Relaxed crystal structures

YBS3 (Pna21), relaxed in PBE:
{"group": "Pna2_1", "cell": {"a": 7.183, "b": 6.187, "c": 8.728}, "sites": [["Y", "4a", 0.3772, 0.0511, 0], ["B", "4a", 0.3583, 0.6034, 0.1669], ["S", "4a", 0.5094, 0.6311, 1.0027], ["S", "4a", 0.2086, 0.3663, 0.1943], ["S", "4a", 0.3256, 0.8256, 0.3028]]}

Y3Cu7S8 (P3m1), relaxed in PBE:
{"group": "P3m1", "cell": {"a": 7.764, "c": 6.307}, "sites": [["Y", "3d", 0.4978, 0.5022, 0], ["S", "3d", 0.1688, 0.8312, 0.2495], ["S", "1c", "2/3", "1/3", 0.2501], ["S", "3d", 0.8334, 0.1666, 0.7429], ["S", "1b", "1/3", "2/3", 0.74], ["Cu", "3d", 0.169, 0.831, 0.6216], ["Cu", "1c", "2/3", "1/3", 0.6393], ["Cu", "3d", 0.8392, 0.1608, 0.3576]]}

Y2Mg6S9 (P-31m), relaxed in PBE:
{"group": "P-31m", "cell": {"a": 6.543, "c": 9.243}, "sites": [["Y", "2c", "1/3", "2/3", 0], ["S", "6k", 0.3426, 0, 0.1798], ["Mg", "6k", 0.6661, 0, 0.338], ["S", "1b", 0, 0, 0.5], ["S", "2d", "1/3", "2/3", 0.5]]}

YS2 (P21/c), relaxed in PBE:
{"group": "P2_1/c", "cell": {"a": 7.917, "b": 3.903, "c": 7.848, "beta": 89.78}, "sites": [["Y", "4e", 0.2753, 0.2136, 0.3717], ["S", "4e", 0.631, 0.2391, 0.3742], ["S", "4e", -0.0033, 0.1635, 0.112]]}

Y2Mg7S10 (P-1), relaxed in PBE:
{"group": "P-1", "cell": {"a": 6.474, "b": 6.57, "c": 9.984, "alpha": 77.28, "beta": 71.12, "gamma": 99.41}, "sites": [["Y", "2i", 0.396, 0.7036, 0.1029], ["Mg", "2i", 0.8032, 0.4031, 0.2022], ["Mg", "2i", 0.1856, 0.0921, 0.303], ["Mg", "2i", 0.6011, 0.8044, 0.4014], ["Mg", "1g", 0, 0.5, 0.5], ["S", "2i", 0.1925, 0.3542, 0.0515], ["S", "2i", 0.5799, 0.0564, 0.1646], ["S", "2i", 0.9864, 0.7356, 0.268], ["S", "2i", 0.4061, 0.4481, 0.3535], ["S", "2i", 0.8001, 0.1468, 0.4477]]}

Y2Mg7S10 (C2/m), relaxed in PBE:
{"group": "C2/m", "cell": {"a": 12.38, "b": 3.792, "c": 16.406, "beta": 99.9}, "sites": [["Y", "4i", 0.3223, 0, 0.0993], ["Mg", "4i", 0.6154, 0, 0.2084], ["Mg", "4i", 0.9108, 0, 0.3073], ["Mg", "4i", 0.2042, 0, 0.4035], ["Mg", "2d", 0, 0.5, 0.5], ["S", "4i", 0.6676, 0, 0.0632], ["S", "4i", 0.9703, 0, 0.1657], ["S", "4i", 0.2608, 0, 0.2578], ["S", "4i", 0.5581, 0, 0.3557], ["S", "4i", 0.8521, 0, 0.4509]]}
